Relaxed surfaces of TmFePd6 (Fm-3m)

Miller indices refer to the conventional cell with roughly a = 7.9 Å. A slab's termination, or an adsorbate's site, needn't be the most stable one. Unless it was free, the lattice is the bulk crystal's, which may come from another functional.

A (111) slab (3 Fe, 18 Pd and 3 Tm atoms, net moment 12.9 μB), relaxed in r2SCAN with the first 8 atoms held:
24
Lattice="5.5992 0 0 -2.7996 4.8491 0 0 0 26.7294" pbc="T T F"
Pd 0 1.616 12.222
Fe 2.8 1.616 12.222
Pd -1.4 4.041 12.222
Pd 1.4 4.041 12.222
Pd 1.4 0.808 14.508
Pd 4.199 0.808 14.508
Tm 0 3.233 14.508
Pd 2.8 3.233 14.508
Pd 1.411 0.815 7.639
Pd 4.188 0.815 7.639
Pd 2.8 3.22 7.639
Fe 0 3.233 7.926
Tm 0 0 9.865
Pd 2.8 0.01 9.956
Pd 1.409 2.42 9.956
Pd 4.191 2.42 9.956
Fe 0 0 16.804
Pd 2.8 0.016 16.799
Pd 1.413 2.417 16.799
Pd 4.186 2.417 16.799
Pd 0 1.587 19.008
Pd -1.425 4.056 19.008
Pd 1.425 4.056 19.008
Tm 2.8 1.616 19.167

A (110) slab (4 Fe, 24 Pd and 4 Tm atoms, net moment 17.3 μB), relaxed in r2SCAN:
32
Lattice="5.5992 0 0 0 7.9185 0 0 0 26.4985" pbc="T T F"
Pd 1.373 2.11 7.822
Pd 4.226 2.11 7.822
Tm 0 7.896 8.94
Pd 2.8 0 9.142
Pd 2.8 4.028 9.083
Fe 0 3.828 9.326
Pd 1.377 5.932 10.375
Pd 4.223 5.932 10.375
Pd 1.399 1.938 10.495
Pd 4.2 1.938 10.495
Tm 2.8 3.97 11.834
Pd 0 7.885 11.811
Fe 2.8 7.856 11.849
Pd 0 3.964 11.899
Pd 1.4 5.939 13.241
Pd 4.199 5.939 13.241
Pd 1.399 1.979 13.257
Pd 4.2 1.979 13.257
Pd 2.8 0.004 14.6
Fe 0 3.897 14.65
Tm 0 0.011 14.664
Pd 2.8 3.926 14.687
Pd 1.4 5.897 16.004
Pd 4.199 5.897 16.004
Pd 1.423 1.973 16.123
Pd 4.176 1.973 16.123
Fe 2.8 7.787 17.173
Pd 0 0.069 17.415
Pd 0 3.959 17.357
Tm 2.8 3.937 17.558
Pd 1.427 6.07 18.677
Pd 4.172 6.07 18.677

A (100) slab (3 Fe, 18 Pd and 3 Tm atoms, net moment 13.2 μB), relaxed in r2SCAN with the first 8 atoms held:
24
Lattice="5.5992 0 0 0 5.5992 0 0 0 25.1982" pbc="T T F"
Fe 0 0 11.609
Pd 2.8 0 11.609
Pd 0 2.8 11.609
Tm 2.8 2.8 11.609
Pd 1.4 1.4 13.589
Pd 4.199 1.4 13.589
Pd 1.4 4.199 13.589
Pd 4.199 4.199 13.589
Tm 0 0 7.557
Pd 2.8 0 7.67
Pd 0 2.8 7.67
Fe 2.8 2.8 7.957
Pd 1.377 1.377 9.6
Pd 4.222 1.377 9.6
Pd 1.377 4.222 9.6
Pd 4.222 4.222 9.6
Tm 0 0 15.62
Pd 2.8 0 15.559
Pd 0 2.8 15.559
Fe 2.8 2.8 15.594
Pd 1.438 1.438 17.485
Pd 4.161 1.438 17.485
Pd 1.438 4.161 17.485
Pd 4.161 4.161 17.485

A (331) slab (6 Fe, 36 Pd and 6 Tm atoms, net moment 25.9 μB), relaxed in r2SCAN with the first 16 atoms held:
48
Lattice="5.5992 0 0 2.7996 12.2033 0 0 0 25.2915" pbc="T T F"
Fe 2.8 0.642 11.283
Pd 5.599 0.642 11.283
Pd 4.199 6.744 11.283
Pd 6.999 6.744 11.283
Pd 1.4 2.89 12.192
Pd 4.199 2.89 12.192
Pd 2.8 8.992 12.192
Tm 5.599 8.992 12.192
Pd 2.8 5.138 13.1
Fe 5.599 5.138 13.1
Pd 4.199 11.24 13.1
Pd 6.999 11.24 13.1
Pd 2.8 1.285 14.008
Tm 5.599 1.285 14.008
Pd 4.199 7.386 14.008
Pd 6.999 7.386 14.008
Pd 2.8 3.854 7.723
Pd 4.166 9.826 7.815
Pd 7.032 9.826 7.815
Fe 5.599 3.959 8.051
Pd 4.201 6.138 8.531
Pd 6.998 6.138 8.531
Tm 2.8 12.166 8.46
Pd 5.599 12.186 8.643
Pd 1.385 2.206 9.414
Pd 4.214 2.206 9.414
Pd 5.599 8.29 9.48
Fe 2.8 8.357 9.568
Tm 2.8 4.514 10.315
Pd 5.599 4.511 10.445
Pd 4.192 10.614 10.39
Pd 7.007 10.614 10.39
Pd 1.388 3.567 14.879
Pd 4.212 3.567 14.879
Fe 2.8 9.611 14.905
Pd 5.599 9.68 14.935
Pd 5.599 5.794 15.83
Pd 4.228 11.923 15.885
Pd 6.97 11.923 15.885
Tm 2.8 5.773 15.95
Fe 2.8 1.991 16.471
Pd 5.599 1.846 16.721
Pd 4.195 8.102 16.687
Pd 7.004 8.102 16.687
Pd 1.423 3.97 17.544
Pd 4.176 3.97 17.544
Pd 2.8 10.279 17.477
Tm 5.599 10.32 17.603
